Relaxed surfaces of Hf2TaN4 (Fd-3m)

Miller indices refer to the conventional cell with roughly a = 9.0 Å. A slab's termination, or an adsorbate's site, needn't be the most stable one. Unless it was free, the lattice is the bulk crystal's, which may come from another functional.

A (100) slab (16 Hf, 32 N and 8 Ta atoms), relaxed in RPBE:
56
Lattice="9.0283 0 0 0 9.0283 0 0 0 24.0283" pbc="T T F"
Ta 5.643 3.386 7.694
N 6.801 2.228 8.64
N 2.189 2.276 8.639
N 0.068 4.495 8.639
N 4.485 4.543 8.64
N 6.752 6.839 8.639
N 4.533 8.96 8.639
N 8.784 0.245 8.774
Hf 0.063 2.284 8.754
Hf 2.194 4.487 8.754
N 2.502 6.527 8.774
Hf 4.541 6.835 8.754
Hf 6.745 8.965 8.754
Ta 3.39 1.133 9.684
Ta 7.896 5.639 9.684
Hf 2.252 6.776 10.798
Hf 0.005 9.024 10.798
N 6.782 0.038 10.87
N 8.99 2.246 10.87
N 4.548 2.291 10.912
Hf 6.745 2.283 10.943
N 2.295 4.525 10.87
Hf 4.54 4.488 10.943
N 6.737 4.48 10.912
N 4.503 6.733 10.87
N 0.026 6.797 10.906
N 2.231 9.002 10.906
Ta 1.129 3.386 12.014
Ta 5.643 7.9 12.014
N 6.745 2.283 13.122
N 4.54 4.488 13.122
Hf 0.026 6.797 13.085
N 2.223 6.805 13.116
N 0.034 8.994 13.116
Hf 2.231 9.002 13.085
N 4.476 0.011 13.159
N 2.268 2.219 13.159
Hf 4.519 2.262 13.23
Hf 6.766 4.509 13.23
N 9.017 4.552 13.159
N 6.809 6.76 13.159
Ta 7.904 1.125 14.344
Ta 3.382 5.647 14.344
N 4.269 2.012 15.254
Hf 2.23 2.32 15.274
Hf 0.027 4.451 15.274
N 7.016 4.759 15.254
Hf 6.708 6.798 15.274
Hf 4.577 9.002 15.274
N 2.286 0.029 15.389
N 0.019 2.325 15.389
N 2.238 4.446 15.389
N 8.999 6.742 15.389
N 4.582 6.79 15.389
N 6.703 9.009 15.389
Ta 1.129 7.9 16.334

A (100) slab with O added as an adsorbate (16 Hf, 32 N, 1 O and 8 Ta atoms), relaxed in RPBE with the first 29 atoms held:
57
Lattice="9.0283 0 0 0 9.0283 0 0 0 24.0283" pbc="T T F"
Ta 5.643 3.386 6.444
N 6.801 2.228 7.39
N 2.189 2.276 7.389
N 0.068 4.495 7.389
N 4.485 4.543 7.39
N 6.752 6.839 7.389
N 4.533 8.96 7.389
N 8.784 0.245 7.524
Hf 0.063 2.284 7.504
Hf 2.194 4.487 7.504
N 2.502 6.527 7.524
Hf 4.541 6.835 7.504
Hf 6.745 8.965 7.504
Ta 3.39 1.133 8.434
Ta 7.896 5.639 8.434
Hf 2.252 6.776 9.548
Hf 0.005 9.024 9.548
N 6.782 0.038 9.62
N 8.99 2.246 9.62
N 2.295 4.525 9.62
N 4.503 6.733 9.62
N 4.548 2.291 9.662
Hf 6.745 2.283 9.693
Hf 4.54 4.488 9.693
N 6.737 4.48 9.662
N 0.026 6.797 9.656
N 2.231 9.002 9.656
Ta 1.129 3.386 10.764
Ta 5.643 7.9 10.764
N 4.492 0.017 11.908
N 2.274 2.235 11.908
N 6.757 2.271 11.857
N 4.528 4.5 11.857
N 9.011 4.536 11.908
Hf 0.013 6.784 11.867
N 2.212 6.816 11.866
N 6.793 6.754 11.908
N 0.045 8.983 11.866
Hf 2.244 9.015 11.868
Hf 4.535 2.278 11.98
Hf 6.75 4.493 11.98
Ta 7.924 1.103 13.116
Ta 3.36 5.667 13.116
Hf 4.584 0.008 14.043
N 4.324 2.067 13.987
Hf 2.265 2.327 14.043
Hf 9.02 4.444 14.043
N 6.961 4.704 13.987
Hf 6.701 6.763 14.043
N 2.381 0.124 14.072
N 0.04 2.304 14.142
N 2.217 4.467 14.142
N 8.904 6.647 14.071
N 4.561 6.811 14.142
N 6.724 8.988 14.142
Ta 1.128 7.899 14.972
O 1.126 7.897 16.728

A (100) slab with O added as an adsorbate (16 Hf, 32 N, 1 O and 8 Ta atoms), relaxed in RPBE with the first 29 atoms held:
57
Lattice="9.0283 0 0 0 9.0283 0 0 0 24.0283" pbc="T T F"
Ta 5.643 3.386 6.444
N 6.801 2.228 7.39
N 2.189 2.276 7.389
N 0.068 4.495 7.389
N 4.485 4.543 7.39
N 6.752 6.839 7.389
N 4.533 8.96 7.389
N 8.784 0.245 7.524
Hf 0.063 2.284 7.504
Hf 2.194 4.487 7.504
N 2.502 6.527 7.524
Hf 4.541 6.835 7.504
Hf 6.745 8.965 7.504
Ta 3.39 1.133 8.434
Ta 7.896 5.639 8.434
Hf 2.252 6.776 9.548
Hf 0.005 9.024 9.548
N 6.782 0.038 9.62
N 8.99 2.246 9.62
N 2.295 4.525 9.62
N 4.503 6.733 9.62
N 4.548 2.291 9.662
Hf 6.745 2.283 9.693
Hf 4.54 4.488 9.693
N 6.737 4.48 9.662
N 0.026 6.797 9.656
N 2.231 9.002 9.656
Ta 1.129 3.386 10.764
Ta 5.643 7.9 10.764
Hf 0.012 6.807 11.825
Hf 2.267 8.982 11.839
N 4.49 0.015 11.926
N 2.249 2.222 11.922
N 6.702 2.332 11.853
N 4.552 4.487 11.876
N 6.791 6.739 11.907
N 2.226 6.797 11.872
N 0.018 8.979 11.907
Hf 4.512 2.268 11.961
N 0.02 4.539 11.975
Hf 6.812 4.491 11.988
Ta 7.801 1.11 13.014
Ta 3.388 5.628 13.082
N 4.285 2.015 14.009
Hf 2.259 2.327 14.025
N 7.072 4.704 14.042
Hf 6.666 6.734 14.02
Hf 4.534 9 14.037
N 2.357 0.004 14.121
Hf 0.101 4.745 14.097
N 4.542 6.778 14.142
N 8.967 6.8 14.134
N 6.785 8.927 14.141
N 2.238 4.451 14.178
N 0.107 1.768 14.288
Ta 0.554 8.68 14.838
O 0.703 8.571 16.578

A (100) slab (16 Hf, 32 N and 8 Ta atoms), relaxed in RPBE with the first 29 atoms held:
56
Lattice="9.0283 0 0 0 9.0283 0 0 0 24.0283" pbc="T T F"
Ta 5.643 3.386 6.444
N 6.801 2.228 7.39
N 2.189 2.276 7.389
N 0.068 4.495 7.389
N 4.485 4.543 7.39
N 6.752 6.839 7.389
N 4.533 8.96 7.389
N 8.784 0.245 7.524
Hf 0.063 2.284 7.504
Hf 2.194 4.487 7.504
N 2.502 6.527 7.524
Hf 4.541 6.835 7.504
Hf 6.745 8.965 7.504
Ta 3.39 1.133 8.434
Ta 7.896 5.639 8.434
Hf 2.252 6.776 9.548
Hf 0.005 9.024 9.548
N 6.782 0.038 9.62
N 8.99 2.246 9.62
N 2.295 4.525 9.62
N 4.503 6.733 9.62
N 4.548 2.291 9.662
Hf 6.745 2.283 9.693
Hf 4.54 4.488 9.693
N 6.737 4.48 9.662
N 0.026 6.797 9.656
N 2.231 9.002 9.656
Ta 1.129 3.386 10.764
Ta 5.643 7.9 10.764
N 8.957 0.012 11.689
N 4.458 0.007 11.896
N 6.725 2.302 11.876
N 4.562 4.479 11.877
N 6.791 6.728 11.912
N 2.222 6.811 11.892
Hf 0.004 6.868 11.86
Hf 2.206 9.003 11.867
N 2.231 2.226 11.957
Hf 4.524 2.262 11.956
Hf 6.844 4.463 11.995
N 0.044 4.562 11.965
Ta 7.864 1.019 13.034
Ta 3.391 5.629 13.076
N 4.293 2.005 14.001
N 7.11 4.69 14.049
Hf 6.655 6.716 14.021
Hf 4.548 8.983 14.006
Hf 2.28 2.342 14.064
Hf 0.133 4.791 14.103
N 4.544 6.76 14.15
N 6.728 8.907 14.114
N 2.26 4.456 14.197
N 8.968 6.841 14.219
N 2.392 9.01 14.212
N 0.154 1.683 14.417
Ta 0.615 8.716 14.757

A (100) slab with H added as an adsorbate (1 H, 16 Hf, 32 N and 8 Ta atoms), relaxed in RPBE with the first 29 atoms held:
57
Lattice="9.0283 0 0 0 9.0283 0 0 0 24.0283" pbc="T T F"
Ta 5.643 3.386 6.444
N 6.801 2.228 7.39
N 2.189 2.276 7.389
N 0.068 4.495 7.389
N 4.485 4.543 7.39
N 6.752 6.839 7.389
N 4.533 8.96 7.389
N 8.784 0.245 7.524
Hf 0.063 2.284 7.504
Hf 2.194 4.487 7.504
N 2.502 6.527 7.524
Hf 4.541 6.835 7.504
Hf 6.745 8.965 7.504
Ta 3.39 1.133 8.434
Ta 7.896 5.639 8.434
Hf 2.252 6.776 9.548
Hf 0.005 9.024 9.548
N 6.782 0.038 9.62
N 8.99 2.246 9.62
N 2.295 4.525 9.62
N 4.503 6.733 9.62
N 4.548 2.291 9.662
Hf 6.745 2.283 9.693
Hf 4.54 4.488 9.693
N 6.737 4.48 9.662
N 0.026 6.797 9.656
N 2.231 9.002 9.656
Ta 1.129 3.386 10.764
Ta 5.643 7.9 10.764
Hf 0.018 6.789 11.831
Hf 2.238 9.01 11.833
N 4.485 0.013 11.908
N 2.27 2.228 11.908
N 6.761 2.268 11.876
N 4.525 4.504 11.876
N 9.015 4.543 11.907
N 2.215 6.813 11.862
N 6.801 6.758 11.907
N 0.042 8.986 11.862
Hf 4.536 2.279 11.985
Hf 6.749 4.492 11.985
Ta 7.938 1.091 13.148
Ta 3.348 5.681 13.148
N 4.289 2.032 13.998
Hf 2.24 2.322 14.024
Hf 0.018 4.45 14.023
N 6.998 4.741 13.999
Hf 6.707 6.789 14.023
Hf 4.579 9.011 14.024
N 2.329 0.072 14.083
N 8.958 6.701 14.08
N 0.025 2.337 14.16
N 2.233 4.435 14.162
N 4.594 6.796 14.16
N 6.692 9.004 14.162
Ta 1.128 7.899 14.97
H 1.119 7.89 16.789

A (100) slab with H added as an adsorbate (1 H, 16 Hf, 32 N and 8 Ta atoms), relaxed in RPBE with the first 29 atoms held:
57
Lattice="9.0283 0 0 0 9.0283 0 0 0 24.0283" pbc="T T F"
Ta 5.643 3.386 6.444
N 6.801 2.228 7.39
N 2.189 2.276 7.389
N 0.068 4.495 7.389
N 4.485 4.543 7.39
N 6.752 6.839 7.389
N 4.533 8.96 7.389
N 8.784 0.245 7.524
Hf 0.063 2.284 7.504
Hf 2.194 4.487 7.504
N 2.502 6.527 7.524
Hf 4.541 6.835 7.504
Hf 6.745 8.965 7.504
Ta 3.39 1.133 8.434
Ta 7.896 5.639 8.434
Hf 2.252 6.776 9.548
Hf 0.005 9.024 9.548
N 6.782 0.038 9.62
N 8.99 2.246 9.62
N 2.295 4.525 9.62
N 4.503 6.733 9.62
N 4.548 2.291 9.662
Hf 6.745 2.283 9.693
Hf 4.54 4.488 9.693
N 6.737 4.48 9.662
N 0.026 6.797 9.656
N 2.231 9.002 9.656
Ta 1.129 3.386 10.764
Ta 5.643 7.9 10.764
N 4.6 4.429 11.824
N 2.27 2.248 11.924
N 6.745 2.283 11.855
N 0.005 4.545 11.922
Hf 0.033 6.825 11.872
N 6.78 6.758 11.924
N 0.011 9.018 11.875
Hf 2.203 8.995 11.872
N 4.483 9.023 11.922
Hf 4.517 2.256 11.953
Hf 6.772 4.511 11.954
N 2.22 6.808 12.145
Ta 7.891 1.137 13.089
Ta 3.5 5.528 13.181
Hf 4.613 0.035 14.039
N 4.285 2.062 14.003
Hf 2.237 2.28 14.043
Hf 8.994 4.415 14.039
N 6.966 4.743 14.003
Hf 6.748 6.791 14.043
N 0.031 2.292 14.148
N 6.736 8.998 14.148
N 2.299 0.069 14.177
N 8.96 6.729 14.178
N 2.195 4.535 14.276
N 4.493 6.833 14.276
Ta 1.8 7.229 14.483
H 1.813 7.217 16.299

A (100) slab (16 Hf, 32 N and 8 Ta atoms), relaxed in RPBE with the first 29 atoms held:
56
Lattice="9.0283 0 0 0 9.0283 0 0 0 24.0283" pbc="T T F"
Ta 5.643 3.386 6.444
N 6.801 2.228 7.39
N 2.189 2.276 7.389
N 0.068 4.495 7.389
N 4.485 4.543 7.39
N 6.752 6.839 7.389
N 4.533 8.96 7.389
N 8.784 0.245 7.524
Hf 0.063 2.284 7.504
Hf 2.194 4.487 7.504
N 2.502 6.527 7.524
Hf 4.541 6.835 7.504
Hf 6.745 8.965 7.504
Ta 3.39 1.133 8.434
Ta 7.896 5.639 8.434
Hf 2.252 6.776 9.548
Hf 0.005 9.024 9.548
N 6.782 0.038 9.62
N 8.99 2.246 9.62
N 2.295 4.525 9.62
N 4.503 6.733 9.62
N 4.548 2.291 9.662
Hf 6.745 2.283 9.693
Hf 4.54 4.488 9.693
N 6.737 4.48 9.662
N 0.026 6.797 9.656
N 2.231 9.002 9.656
Ta 1.129 3.386 10.764
Ta 5.643 7.9 10.764
N 4.625 4.403 11.809
Hf 2.198 0.01 11.864
N 9.023 0.005 11.857
Hf 4.528 2.239 11.946
N 2.278 2.25 11.919
N 6.75 2.278 11.862
Hf 6.789 4.5 11.946
N 0.007 4.551 11.931
N 6.778 6.751 11.919
Hf 9.018 6.83 11.864
N 4.477 9.021 11.931
N 2.269 6.76 12.163
Ta 7.893 1.136 13.093
Ta 3.559 5.469 13.146
Hf 4.612 0.044 14.041
N 4.284 2.072 14.018
Hf 2.238 2.304 14.033
Hf 8.985 4.417 14.041
N 6.957 4.745 14.018
Hf 6.724 6.791 14.033
N 2.28 0.077 14.176
N 0.031 2.297 14.161
N 8.952 6.748 14.176
Ta 1.816 7.212 14.227
N 6.731 8.997 14.161
N 2.189 4.573 14.262
N 4.455 6.839 14.261
